Relaxed structures from a DFT study of C on As's site at the intrinsic stacking fault on (111) in InAs (F-43m)

They can include metastable forms, forms that only their symmetry keeps from distorting, and reference structures, such as a clean host or a free molecule. Many lattices were held, and may come from another functional. Learned potentials proposed many of the starting structures, and made any amorphous part.

A periodic cell with the fault and a point defect at one site (95 As, 1 C and 96 In atoms, charge -1), relaxed in r2SCAN:
192
Lattice="13.0058 -7.5089 0 0 15.0178 0 0 0 28.3332" pbc="T T T"
In 6.511 -3.759 0.002
In 10.839 -3.754 -0.001
In 0.001 -0.001 -0.001
In 4.337 -0.001 0
In 6.496 3.75 0.002
In 2.168 3.755 0
In 10.839 3.754 -0.001
In 0.001 7.518 0.002
In 8.671 7.508 -0.001
In 2.169 11.263 -0.001
As 8.671 -0.001 2.645
As 4.336 7.508 2.645
As 6.515 -3.761 2.66
As 10.841 -3.755 2.658
As 0.001 -0.001 2.656
As 4.335 -0.002 2.658
As 6.492 3.747 2.66
As 2.166 3.754 2.658
As 10.838 3.756 2.657
As 0.001 7.521 2.66
As 8.673 7.507 2.657
As 2.169 11.265 2.658
In 6.507 -1.254 3.542
In 10.84 -1.249 3.542
In 8.668 2.502 3.542
In 2.168 6.261 3.542
In 6.502 6.255 3.542
In 4.34 10.01 3.542
In 8.682 -5.013 3.566
In 2.167 -1.251 3.555
In 0.001 2.5 3.555
In 4.325 2.496 3.567
In 10.841 6.258 3.555
In 0.001 10.024 3.566
As 8.696 -5.021 6.225
As 2.166 -1.251 6.21
As 6.508 -1.257 6.195
As 10.841 -1.246 6.195
As 0.001 2.5 6.21
As 4.311 2.488 6.226
As 8.665 2.501 6.195
As 2.166 6.263 6.195
As 6.499 6.252 6.195
As 10.841 6.258 6.209
As 0.001 10.04 6.225
As 4.343 10.009 6.195
In 10.866 -6.274 7.15
In 4.338 -2.505 7.088
In 8.678 -2.507 7.089
In 6.498 1.247 7.089
In 10.839 1.259 7.088
In 0.001 5.007 7.088
In 4.329 5.002 7.089
In 8.67 5.004 7.088
In 2.169 8.767 7.089
In 6.51 8.755 7.089
In 2.141 1.235 7.15
In 0.001 12.546 7.15
As 4.333 -2.502 9.735
As 8.682 -2.504 9.739
As 6.497 1.243 9.739
As 10.835 1.261 9.739
As 0 5.002 9.735
As 4.325 5.004 9.739
As 8.674 5.007 9.734
As 2.173 8.77 9.739
As 6.51 8.751 9.739
As 10.904 -6.295 9.806
As 2.103 1.213 9.806
As 0 12.59 9.806
In 6.505 -3.755 10.611
In 10.844 -3.773 10.636
In 4.317 0.005 10.636
In 8.671 0 10.632
In 2.163 3.735 10.636
In 6.502 3.754 10.611
In 10.853 3.768 10.636
In 0.001 7.51 10.61
In 4.336 7.509 10.632
In 8.691 7.514 10.636
In 2.154 11.277 10.636
In 0 0 11.02
As 6.514 -3.762 13.271
As 10.873 -3.848 13.291
C 0 -0.001 13.278
As 4.237 0.015 13.291
As 8.671 0 13.293
As 2.132 3.661 13.291
As 6.491 3.747 13.271
As 10.901 3.832 13.291
As 0 7.522 13.27
As 4.335 7.508 13.293
As 8.768 7.524 13.291
As 2.105 11.339 13.291
In 1.841 1.063 14.03
In 11.163 8.571 14.029
In 0.001 12.89 14.027
In 4.331 -2.502 14.122
In 8.712 -2.54 14.145
In 6.449 1.233 14.145
In 10.849 1.306 14.145
In -0.001 5.001 14.121
In 4.293 4.968 14.145
In 8.673 5.007 14.122
In 6.555 8.742 14.145
In 2.156 8.813 14.145
As 10.883 -6.283 16.732
As 2.123 1.225 16.732
As 0 12.567 16.731
As 4.342 -2.507 16.795
As 8.684 -2.511 16.811
As 6.49 1.244 16.811
As 10.84 1.267 16.811
As 0 5.013 16.795
As 4.323 4.998 16.812
As 8.664 5.002 16.795
As 2.167 8.775 16.811
As 6.516 8.754 16.811
In 6.507 -3.756 17.682
In 10.855 -3.792 17.652
In 0.001 0.001 17.741
In 4.296 0.004 17.651
In 8.672 0 17.678
In 2.152 3.717 17.652
In 6.501 3.753 17.682
In 10.863 3.788 17.652
In 0.001 7.512 17.682
In 4.336 7.509 17.678
In 8.711 7.513 17.652
In 2.144 11.297 17.652
As 6.504 -3.755 20.344
As 10.842 -3.763 20.324
As 4.326 0.001 20.323
As 8.671 0 20.341
As 2.164 3.746 20.324
As 6.501 3.753 20.344
As 10.844 3.762 20.323
As 0 7.511 20.344
As 4.335 7.509 20.341
As 8.68 7.51 20.324
As 2.162 11.271 20.324
As 0 0 20.39
In 8.676 -5.009 21.222
In 2.175 -1.255 21.241
In 10.839 -1.26 21.218
In 6.495 -1.247 21.218
In 0 2.511 21.24
In 4.33 2.5 21.222
In 8.678 2.508 21.217
In 2.168 6.249 21.218
In 6.511 6.262 21.218
In 10.832 6.254 21.24
In 0 10.019 21.221
In 4.328 10.017 21.217
As 8.672 -5.007 23.885
As 2.173 -1.254 23.901
As 6.501 -1.251 23.883
As 10.839 -1.254 23.883
As 0 2.508 23.901
As 4.334 2.502 23.885
As 8.671 2.504 23.883
As 2.167 6.256 23.883
As 6.505 6.257 23.883
As 10.833 6.255 23.901
As 0 10.014 23.884
As 4.334 10.013 23.883
In 10.838 -6.257 24.782
In 4.341 -2.506 24.787
In 8.67 -2.503 24.772
In 2.169 1.252 24.782
In 6.503 1.252 24.772
In 10.838 1.251 24.772
In 0 5.012 24.787
In 4.336 5.006 24.772
In 8.666 5.003 24.786
In 2.168 8.76 24.772
In 6.503 8.761 24.772
In 0 12.514 24.781
As 10.838 -6.258 27.442
As 4.341 -2.507 27.447
As 8.673 -2.505 27.433
As 2.169 1.251 27.442
As 6.502 1.25 27.433
As 10.839 1.253 27.433
As 0.001 5.012 27.447
As 4.334 5.004 27.433
As 8.666 5.002 27.447
As 2.168 8.762 27.433
As 6.505 8.759 27.433
As 0.001 12.514 27.441
In 8.671 0 28.322
In 4.336 7.509 28.322

A periodic cell with the fault and a point defect at one site (95 As, 1 C and 96 In atoms, charge -1), relaxed in r2SCAN:
192
Lattice="13.0058 -7.5089 0 0 15.0178 0 0 0 28.3332" pbc="T T T"
As 6.507 -3.754 2.647
As 10.838 -3.752 2.637
As 0.001 0.001 2.644
As 4.338 0.001 2.644
As 8.674 0 2.647
As 2.169 3.756 2.643
As 6.507 3.757 2.637
As 10.837 3.755 2.647
As 0.002 7.513 2.647
As 4.337 7.513 2.647
As 8.67 7.509 2.647
As 2.169 11.262 2.637
In 8.676 -5.006 3.539
In 2.17 -1.253 3.531
In 6.505 -1.25 3.536
In 10.843 -1.252 3.539
In -0.001 2.506 3.531
In 4.34 2.506 3.531
In 8.669 2.503 3.539
In 2.17 6.259 3.536
In 6.502 6.257 3.539
In 10.84 6.259 3.536
In 0.002 10.017 3.539
In 4.337 10.017 3.539
As 8.68 -5.009 6.198
As 2.17 -1.252 6.189
As 6.506 -1.251 6.193
As 10.847 -1.254 6.198
As 0.001 2.505 6.189
As 4.339 2.505 6.189
As 8.666 2.5 6.198
As 2.17 6.259 6.193
As 6.498 6.254 6.198
As 10.84 6.258 6.193
As 0.002 10.021 6.198
As 4.338 10.021 6.198
In 10.848 -6.261 7.098
In 4.338 -2.492 7.098
In 8.675 -2.503 7.085
In 6.498 1.248 7.098
In 2.17 1.253 7.075
In 10.841 1.253 7.082
In 0.011 5.003 7.098
In 4.33 5.003 7.098
In 8.672 5.007 7.085
In 2.17 8.763 7.085
In 6.505 8.762 7.082
In 0.002 12.525 7.098
As 8.67 -2.501 9.737
As 2.169 1.252 9.728
As 10.84 1.252 9.736
As 8.674 5.008 9.737
As 2.169 8.758 9.737
As 6.505 8.761 9.736
As 10.857 -6.263 9.753
As 4.333 -2.484 9.753
As 6.486 1.245 9.753
As 0.016 4.994 9.753
As 4.322 4.994 9.753
As 0.005 12.534 9.753
In 6.498 -3.751 10.633
In 10.838 -3.753 10.633
In 8.667 0.005 10.633
In 6.506 3.756 10.633
In 10.846 3.758 10.633
In 0.001 7.503 10.633
In 4.338 7.503 10.632
In 8.678 7.514 10.633
In 2.169 11.262 10.633
In 0.028 0.015 10.691
In 4.31 0.016 10.691
In 2.169 3.724 10.69
As 10.839 -3.757 13.287
As 8.662 0.004 13.291
As 13.003 -0.01 13.291
As 6.5 3.752 13.287
As 10.846 3.756 13.291
As 4.335 7.498 13.291
As 8.676 7.514 13.291
As 2.167 11.264 13.287
As 6.493 11.265 13.291
As 0.062 0.035 13.354
As 4.271 0.035 13.354
As 2.167 3.681 13.354
In 10.854 -6.263 14.187
In 4.328 -2.488 14.187
In 8.669 -2.505 14.169
In 6.484 1.246 14.187
In 10.836 1.25 14.179
In 0.01 4.992 14.187
In 4.322 4.991 14.187
In 8.669 5.005 14.169
In 2.166 8.759 14.169
In 6.501 8.759 14.179
In 0.004 12.531 14.187
In 2.166 1.251 14.559
As 10.934 -6.273 16.842
As 8.658 -2.498 16.83
As 4.297 -2.413 16.842
As 6.404 1.236 16.842
C 2.166 1.251 16.818
As 10.836 1.25 16.84
As 0.059 4.928 16.842
As 4.273 4.927 16.842
As 8.68 5.011 16.83
As 2.166 8.746 16.83
As 6.501 8.759 16.84
As 0.035 12.605 16.842
In 0.325 0.187 17.564
In 4.008 0.187 17.565
In 2.166 3.377 17.565
In 10.842 -3.758 17.677
In 6.458 -3.721 17.69
In 8.617 0.02 17.69
In 6.498 3.751 17.677
In 10.882 3.788 17.69
In 0.006 7.452 17.69
In 4.327 7.452 17.69
In 8.721 7.529 17.69
In 2.167 11.267 17.677
As 10.848 -3.762 20.345
As 0.034 0.019 20.256
As 4.297 0.02 20.257
As 8.661 0.004 20.348
As 13.003 -0.01 20.348
As 2.166 3.711 20.257
As 6.49 3.747 20.345
As 10.845 3.756 20.348
As 4.334 7.498 20.348
As 8.676 7.514 20.348
As 2.166 11.275 20.345
As 6.492 11.266 20.348
In 8.673 -4.996 21.222
In 10.829 -1.261 21.222
In 2.166 -1.224 21.22
In 6.458 -1.228 21.175
In 0.023 2.488 21.22
In 4.31 2.488 21.22
In 8.665 2.512 21.222
In 2.166 6.207 21.175
In 6.509 6.248 21.222
In 10.879 6.281 21.175
In 0.01 10.009 21.222
In 4.323 10.009 21.222
As 8.668 -5.003 23.885
As 2.167 -1.25 23.884
As 10.834 -1.251 23.885
As 6.488 -1.244 23.851
As 0 2.502 23.884
As 4.333 2.502 23.884
As 8.672 2.506 23.885
As 2.167 6.242 23.851
As 6.506 6.257 23.885
As 10.851 6.265 23.851
As 0.001 10.008 23.885
As 4.333 10.008 23.885
In 10.839 -6.259 24.763
In 4.335 -2.501 24.763
In 8.655 -2.494 24.756
In 2.167 1.251 24.772
In 6.501 1.25 24.763
In 10.838 1.251 24.769
In 0.001 5.005 24.763
In 4.333 5.006 24.763
In 8.685 5.014 24.756
In 2.167 8.743 24.756
In 6.503 8.76 24.769
In -0.001 12.516 24.763
As 10.838 -6.257 27.426
As 4.337 -2.503 27.426
As 8.665 -2.498 27.421
As 2.168 1.252 27.433
As 6.505 1.251 27.426
As 10.839 1.252 27.432
As 0.001 5.008 27.426
As 4.336 5.008 27.426
As 8.678 5.01 27.421
As 2.168 8.754 27.421
As 6.504 8.761 27.431
As -0.001 12.515 27.426
In 6.504 -3.754 28.32
In 10.835 -3.751 28.307
In 0 0 28.317
In 4.337 0 28.317
In 8.671 0.001 28.32
In 2.169 3.756 28.317
In 6.508 3.758 28.308
In 10.84 3.755 28.32
In 0.001 7.509 28.32
In 4.336 7.509 28.32
In 8.672 7.51 28.32
In 2.169 11.259 28.307

A periodic cell with the fault and a point defect at one site (95 As, 1 C and 96 In atoms, charge -1), relaxed in r2SCAN:
192
Lattice="13.0058 -7.5089 0 0 15.0178 0 0 0 28.3332" pbc="T T T"
In 6.507 -3.756 0.005
In 10.849 -3.761 0.028
In 0.003 0.001 0.014
In 4.334 0.001 0.014
In 8.673 -0.003 0.005
In 6.493 3.748 0.028
In 2.168 3.752 0.014
In 10.836 3.753 0.005
In 0.001 7.512 0.005
In 4.335 7.512 0.005
In 8.669 7.506 0.005
In 2.168 11.275 0.028
As 6.508 -3.755 2.658
As 10.862 -3.768 2.686
As 0.003 0.001 2.668
As 4.333 0.001 2.668
As 8.673 -0.005 2.658
As 6.479 3.74 2.687
As 2.168 3.751 2.668
As 10.834 3.754 2.658
As 0.003 7.512 2.658
As 4.333 7.512 2.658
As 8.668 7.504 2.658
As 2.168 11.29 2.687
In 8.676 -5.009 3.55
In 6.502 -1.251 3.555
In 10.843 -1.254 3.551
In 2.168 -1.221 3.607
In 0.027 2.487 3.607
In 4.309 2.487 3.607
In 8.666 2.5 3.551
In 2.168 6.256 3.555
In 6.498 6.255 3.551
In 10.839 6.258 3.555
In 0 10.017 3.551
In 4.336 10.017 3.551
As 8.673 -5.008 6.202
As 10.841 -1.253 6.202
As 6.487 -1.243 6.202
As 8.668 2.501 6.202
As 2.168 6.239 6.202
As 6.5 6.256 6.202
As 10.854 6.266 6.202
As 0 10.016 6.202
As 4.336 10.015 6.202
As 2.168 -1.173 6.264
As 0.068 2.464 6.264
As 4.267 2.464 6.265
In 10.857 -6.238 7.092
In 8.658 -2.495 7.068
In 12.998 -2.528 7.092
In 6.485 1.271 7.092
In 10.839 1.252 7.09
In 4.343 4.98 7.092
In 8.684 5.013 7.068
In 2.168 8.746 7.068
In 6.503 8.761 7.089
In 0.026 12.521 7.092
In 4.31 12.521 7.092
In 2.167 1.251 7.475
As 10.935 -6.277 9.739
As 8.662 -2.498 9.72
As 4.304 -2.408 9.739
As 6.405 1.231 9.739
C 2.168 1.253 9.728
As 10.838 1.252 9.743
As 0.065 4.933 9.739
As 4.268 4.932 9.739
As 8.678 5.011 9.72
As 2.167 8.751 9.72
As 6.503 8.76 9.743
As 0.031 12.61 9.739
In 0.326 0.189 10.479
In 4.011 0.188 10.481
In 2.166 3.38 10.48
In 10.847 -3.759 10.568
In 6.464 -3.717 10.594
In 8.619 0.016 10.594
In 6.494 3.75 10.568
In 10.878 3.792 10.594
In 0.012 7.458 10.595
In 4.323 7.457 10.595
In 8.722 7.525 10.594
In 2.168 11.275 10.568
As 10.833 -3.751 13.243
As 0.046 0.027 13.182
As 4.29 0.027 13.182
As 2.167 3.702 13.182
As 6.507 3.758 13.243
As 2.167 11.258 13.243
As 6.491 -3.747 13.261
As 8.658 0.007 13.261
As 10.85 3.763 13.261
As 0 7.495 13.261
As 4.334 7.495 13.261
As 8.683 7.516 13.261
In 10.878 -6.263 14.106
In 4.319 -2.465 14.105
In 8.668 -2.502 14.135
In 6.462 1.246 14.106
In 10.837 1.252 14.134
In 0.024 4.974 14.106
In 4.31 4.974 14.106
In 8.671 5.007 14.135
In 2.167 8.759 14.135
In 6.502 8.76 14.134
In 0.015 12.553 14.106
In 2.167 1.252 14.199
As 10.848 -6.261 16.785
As 4.335 -2.492 16.785
As 8.674 -2.504 16.805
As 6.494 1.248 16.786
As 10.839 1.252 16.805
As 0.009 5.001 16.786
As 4.327 5.001 16.786
As 8.668 5.005 16.805
As 2.168 8.765 16.805
As 6.503 8.761 16.805
As 0.001 12.526 16.786
As 2.168 1.252 16.856
In 10.848 -3.759 17.677
In 6.498 -3.749 17.68
In 4.343 -0.003 17.706
In 8.664 0.003 17.68
In 2.168 3.763 17.706
In 6.495 3.75 17.677
In 10.844 3.76 17.68
In 0.002 7.503 17.68
In 4.334 7.503 17.68
In 8.678 7.512 17.68
In 13 7.506 17.706
In 2.169 11.275 17.677
As 6.502 -3.753 20.344
As 10.84 -3.755 20.341
As 8.669 0 20.344
As 6.501 3.754 20.341
As 10.839 3.756 20.344
As 0.001 7.507 20.344
As 4.334 7.508 20.344
As 8.672 7.509 20.344
As 2.168 11.266 20.341
As 4.34 -0.003 20.365
As 2.168 3.76 20.365
As 13.001 7.506 20.365
In 8.671 -5.005 21.232
In 13.004 -5.005 21.243
In 6.509 -1.255 21.248
In 10.838 -1.252 21.232
In 4.338 2.504 21.243
In 8.67 2.504 21.232
In 2.168 6.264 21.248
In 6.503 6.257 21.232
In 10.833 6.254 21.249
In 0.001 10.012 21.232
In 4.335 10.012 21.232
In 2.168 13.764 21.242
As 8.672 -5.007 23.894
As 2.168 -1.253 23.902
As 6.508 -1.255 23.908
As 10.84 -1.253 23.894
As -0.001 2.503 23.902
As 4.337 2.504 23.902
As 8.669 2.502 23.894
As 2.168 6.263 23.909
As 6.502 6.256 23.894
As 10.833 6.254 23.909
As 0 10.013 23.894
As 4.335 10.013 23.894
In 10.838 -6.258 24.795
In 4.336 -2.504 24.794
In 8.678 -2.507 24.797
In 2.168 1.251 24.791
In 6.504 1.251 24.794
In 10.839 1.251 24.784
In 0 5.007 24.794
In 4.336 5.007 24.795
In 8.664 5.002 24.797
In 2.168 8.769 24.797
In 6.503 8.76 24.784
In 0 12.514 24.795
As 2.168 1.251 27.448
As 10.839 1.251 27.441
As 6.503 8.76 27.441
As 10.839 -6.259 27.452
As 4.336 -2.502 27.452
As 8.681 -2.51 27.455
As 6.502 1.25 27.452
As 0.002 5.005 27.452
As 4.334 5.005 27.452
As 8.66 4.999 27.455
As 2.168 8.772 27.455
As 0 12.516 27.452

A periodic cell with the fault and a point defect at one site (95 As, 1 C and 96 In atoms, charge -1), relaxed in r2SCAN:
192
Lattice="13.0058 -7.5089 0 0 15.0178 0 0 0 28.3332" pbc="T T T"
In 10.828 -3.779 0.013
In 4.319 0.021 0.013
In 8.671 0.001 0.01
In 2.177 3.729 0.014
In 10.865 3.76 0.014
In 4.335 7.509 0.01
In 8.687 7.53 0.013
In 2.141 11.268 0.014
In 0 0.001 0.386
As 6.495 -3.75 2.648
C 0.002 0 2.64
As 6.511 3.759 2.648
As 0 7.5 2.649
As 10.901 -3.829 2.661
As 4.24 -0.018 2.661
As 8.671 0.001 2.663
As 2.104 3.679 2.662
As 10.872 3.848 2.662
As 4.335 7.508 2.663
As 8.767 7.491 2.661
As 2.135 11.355 2.661
In 1.845 -1.064 3.39
In 0 2.127 3.389
In 11.163 6.446 3.389
In 8.68 -5.011 3.496
In 10.848 -1.305 3.512
In 6.453 -1.233 3.512
In 4.327 2.498 3.496
In 8.713 2.539 3.512
In 2.158 6.204 3.512
In 6.555 6.276 3.512
In 0.001 10.022 3.496
In 4.294 10.046 3.512
As 2.132 -1.231 6.081
As 0 2.461 6.08
As 10.874 6.277 6.08
As 8.682 -5.013 6.165
As 10.837 -1.261 6.171
As 6.496 -1.246 6.171
As 4.324 2.496 6.165
As 8.679 2.507 6.171
As 2.168 6.248 6.171
As 6.51 6.262 6.171
As 0 10.025 6.165
As 4.327 10.015 6.171
In 10.862 -6.271 7.043
In 4.294 -2.479 6.999
In 8.664 -2.512 7.044
In 2.145 1.238 7.043
In 6.499 1.262 7.044
In 10.85 1.25 7.044
In 0 4.957 6.999
In 4.342 4.997 7.044
In 8.713 5.03 6.999
In 2.157 8.759 7.044
In 6.508 8.771 7.044
In 0.001 12.542 7.043
As 10.84 -6.258 9.706
As 4.321 -2.495 9.675
As 8.668 -2.504 9.706
As 10.841 1.25 9.706
As 2.167 1.251 9.706
As 6.504 1.255 9.707
As 0 4.99 9.674
As 4.338 5.006 9.707
As 8.685 5.014 9.674
As 2.166 8.759 9.707
As 6.503 8.763 9.706
As 0 12.516 9.706
In 10.84 -3.755 10.593
In 6.489 -3.746 10.581
In 0.001 0 10.599
In 4.334 -0.001 10.593
In 8.671 0.001 10.593
In 2.166 3.754 10.593
In 6.518 3.764 10.581
In 10.839 3.757 10.593
In 0 7.492 10.581
In 4.336 7.51 10.593
In 8.673 7.508 10.593
In 2.168 11.266 10.593
As 6.497 -3.75 13.254
As 10.839 -3.753 13.263
As 0 0.001 13.267
As 4.336 0 13.263
As 8.671 0.001 13.262
As 2.167 3.756 13.263
As 6.508 3.759 13.254
As 10.837 3.756 13.263
As 0 7.503 13.254
As 4.335 7.51 13.262
As 8.67 7.508 13.263
As 2.169 11.264 13.263
In 10.837 -6.256 14.155
In 4.334 -2.502 14.163
In 8.667 -2.504 14.151
In 2.168 1.253 14.156
In 6.503 1.256 14.151
In 10.841 1.25 14.151
In -0.001 5.006 14.162
In 4.338 5.005 14.151
In 8.67 5.007 14.163
In 2.164 8.759 14.151
In 6.503 8.765 14.151
In -0.001 12.514 14.156
As 10.838 -6.255 16.822
As 4.338 -2.502 16.83
As 8.671 -2.501 16.819
As 2.169 1.254 16.823
As 6.502 1.255 16.819
As 10.84 1.255 16.819
As 0 5.011 16.829
As 4.336 5.008 16.819
As 8.669 5.007 16.83
As 2.167 8.764 16.819
As 6.505 8.764 16.819
As 0 12.517 16.823
In 6.508 -3.754 17.719
In 10.838 -3.752 17.716
In 0.001 0.003 17.713
In 4.336 0.004 17.716
In 8.671 0.003 17.708
In 2.169 3.757 17.716
In 6.499 3.755 17.719
In 10.84 3.757 17.716
In 0.001 7.516 17.719
In 4.336 7.512 17.708
In 8.671 7.513 17.716
In 2.167 11.265 17.716
As 6.511 -3.758 20.377
As 10.839 -3.753 20.373
As 0 0.002 20.369
As 4.334 0 20.373
As 8.67 0.002 20.365
As 2.166 3.756 20.373
As 6.494 3.751 20.377
As 10.838 3.757 20.373
As 0 7.521 20.376
As 4.335 7.511 20.365
As 8.671 7.509 20.373
As 2.167 11.266 20.373
In 8.68 -5.01 21.28
In 6.504 -1.252 21.261
In 2.165 -1.249 21.268
In 10.839 -1.248 21.261
In 0 2.503 21.268
In 4.326 2.499 21.281
In 8.668 2.504 21.261
In 2.167 6.261 21.261
In 6.501 6.258 21.261
In 10.84 6.26 21.268
In 0 10.024 21.281
In 4.337 10.013 21.261
As 8.692 -5.018 23.939
As 6.503 -1.254 23.914
As 2.165 -1.249 23.923
As 10.84 -1.248 23.914
As -0.001 2.502 23.922
As 4.312 2.49 23.939
As 8.667 2.504 23.914
As 2.165 6.26 23.914
As 6.501 6.255 23.914
As 10.84 6.26 23.922
As 0 10.039 23.939
As 4.338 10.013 23.914
In 4.334 -2.502 24.811
In 8.673 -2.505 24.805
In 6.499 1.251 24.806
In 10.839 1.256 24.806
In 0 5.006 24.811
In 4.332 5.004 24.805
In 8.671 5.007 24.811
In 2.166 8.765 24.806
In 6.506 8.76 24.805
In 10.864 -6.271 24.859
In 2.141 1.237 24.859
In -0.001 12.546 24.86
As 10.903 -6.295 27.516
As 4.319 -2.494 27.459
As 8.671 -2.504 27.456
As 2.102 1.213 27.516
As 6.501 1.251 27.456
As 10.839 1.254 27.456
As 0 4.988 27.459
As 4.333 5.004 27.456
As 8.686 5.015 27.458
As 2.167 8.762 27.456
As 6.504 8.761 27.456
As 0 12.592 27.516
In 6.489 -3.746 28.327
In 6.516 3.762 28.327
In 0 7.494 28.327

A periodic cell with the fault and a point defect at one site (95 As, 1 C and 96 In atoms, charge -1), relaxed in r2SCAN:
192
Lattice="13.0058 -7.5089 0 0 15.0178 0 0 0 28.3332" pbc="T T T"
As 0.034 0.021 2.541
As 4.298 0.021 2.541
As 2.166 3.713 2.541
As 10.848 -3.76 2.627
As 8.663 0.006 2.632
As 13.003 -0.008 2.632
As 6.491 3.749 2.627
As 10.845 3.758 2.632
As 4.335 7.501 2.632
As 8.676 7.515 2.632
As 2.167 11.276 2.627
As 6.494 11.267 2.632
In 8.674 -4.995 3.507
In 10.831 -1.259 3.507
In 2.167 -1.223 3.504
In 6.46 -1.227 3.459
In 0.023 2.49 3.504
In 4.311 2.49 3.504
In 8.666 2.513 3.507
In 2.167 6.21 3.459
In 6.509 6.25 3.507
In 10.879 6.282 3.459
In 0.01 10.011 3.507
In 4.324 10.011 3.507
As 6.488 -1.243 6.135
As 2.167 6.241 6.135
As 10.852 6.266 6.135
As 8.669 -5.003 6.17
As 2.167 -1.25 6.168
As 10.835 -1.251 6.17
As 0.001 2.503 6.168
As 4.334 2.503 6.168
As 8.672 2.506 6.17
As 6.506 6.258 6.17
As 0.002 10.009 6.17
As 4.333 10.009 6.17
In 10.84 -6.258 7.049
In 4.335 -2.501 7.049
In 8.655 -2.494 7.038
In 6.502 1.251 7.049
In 0.002 5.005 7.049
In 4.334 5.006 7.049
In 8.686 5.015 7.039
In 2.168 8.743 7.038
In 0 12.517 7.049
In 2.168 1.252 7.054
In 10.838 1.252 7.053
In 6.503 8.761 7.053
As 10.838 -6.258 9.711
As 4.338 -2.503 9.711
As 8.666 -2.499 9.703
As 2.169 1.252 9.715
As 6.505 1.251 9.711
As 10.839 1.252 9.716
As 0.002 5.008 9.711
As 4.335 5.008 9.711
As 8.677 5.009 9.703
As 2.169 8.755 9.703
As 6.504 8.761 9.715
As -0.001 12.515 9.711
In 6.505 -3.753 10.608
In 10.836 -3.752 10.596
In 0.001 0 10.606
In 4.337 0 10.606
In 8.672 0 10.608
In 2.169 3.755 10.606
In 6.508 3.757 10.596
In 10.839 3.756 10.608
In 0.002 7.51 10.608
In 4.336 7.51 10.608
In 8.672 7.509 10.608
In 2.169 11.26 10.596
As 6.506 -3.753 13.275
As 10.839 -3.754 13.265
As 0 0 13.273
As 4.337 0 13.273
As 8.671 -0.002 13.275
As 2.169 3.755 13.273
As 6.504 3.755 13.266
As 10.838 3.756 13.275
As 0.003 7.51 13.275
As 4.334 7.51 13.275
As 8.672 7.507 13.275
As 2.169 11.264 13.266
In 10.839 -6.256 14.168
In 4.334 -2.504 14.168
In 8.675 -2.506 14.174
In 2.168 1.251 14.166
In 6.503 1.253 14.169
In 10.839 1.251 14.167
In -0.001 5.005 14.168
In 4.337 5.005 14.169
In 8.667 5.003 14.174
In 2.168 8.765 14.174
In 6.504 8.76 14.167
In 0.002 12.514 14.169
As 10.841 -6.258 16.833
As 4.337 -2.501 16.833
As 8.681 -2.508 16.839
As 2.169 1.252 16.83
As 6.503 1.251 16.834
As 10.84 1.252 16.83
As 0.003 5.006 16.833
As 4.336 5.006 16.834
As 8.663 5.001 16.839
As 2.169 8.771 16.839
As 6.505 8.761 16.83
As 0.002 12.517 16.834
In 6.506 -3.754 17.723
In 10.849 -3.76 17.741
In 0.004 0.002 17.728
In 4.335 0.002 17.728
In 8.673 -0.001 17.723
In 6.495 3.749 17.742
In 2.169 3.753 17.728
In 10.838 3.755 17.723
In 0.003 7.511 17.723
In 4.336 7.511 17.723
In 8.672 7.508 17.723
In 2.169 11.275 17.742
As 6.506 -3.753 20.375
As 10.861 -3.767 20.4
As 0.002 0.002 20.382
As 4.333 0.002 20.382
As 8.672 -0.003 20.375
As 6.48 3.741 20.4
As 2.168 3.752 20.382
As 10.836 3.755 20.375
As 0.003 7.511 20.375
As 4.334 7.511 20.375
As 8.67 7.506 20.375
As 2.168 11.29 20.4
In 8.675 -5.006 21.266
In 6.502 -1.25 21.272
In 10.841 -1.254 21.266
In 2.168 -1.22 21.32
In 0.027 2.488 21.32
In 4.309 2.488 21.32
In 8.667 2.503 21.266
In 2.168 6.256 21.272
In 6.501 6.255 21.266
In 10.84 6.259 21.272
In 0.002 10.016 21.266
In 4.335 10.016 21.266
As 8.672 -5.005 23.917
As 10.839 -1.253 23.917
As 6.486 -1.242 23.92
As 8.668 2.503 23.917
As 2.167 6.239 23.92
As 6.501 6.256 23.917
As 10.853 6.267 23.92
As 0 10.014 23.917
As 4.334 10.014 23.917
As 2.167 -1.175 23.977
As 0.065 2.465 23.977
As 4.268 2.465 23.977
In 10.855 -6.236 24.808
In 8.656 -2.494 24.789
In 12.996 -2.527 24.808
In 6.486 1.273 24.808
In 10.838 1.252 24.803
In 4.344 4.981 24.808
In 8.684 5.014 24.789
In 2.167 8.745 24.789
In 6.503 8.761 24.803
In 0.026 12.52 24.808
In 4.308 12.52 24.808
In 2.167 1.252 25.182
As 8.661 -2.498 27.443
C 2.167 1.252 27.436
As 8.678 5.011 27.443
As 2.166 8.751 27.443
As 10.933 -6.274 27.456
As 4.301 -2.411 27.456
As 6.405 1.235 27.456
As 10.837 1.252 27.456
As 0.062 4.932 27.456
As 4.271 4.932 27.456
As 6.502 8.761 27.456
As 0.032 12.608 27.456
In 0.325 0.188 28.183
In 4.01 0.188 28.184
In 2.167 3.379 28.183
In 10.846 -3.759 28.291
In 6.461 -3.719 28.306
In 8.619 0.019 28.306
In 6.494 3.75 28.292
In 10.879 3.79 28.306
In 0.008 7.456 28.306
In 4.325 7.456 28.307
In 8.721 7.528 28.306
In 2.167 11.274 28.291
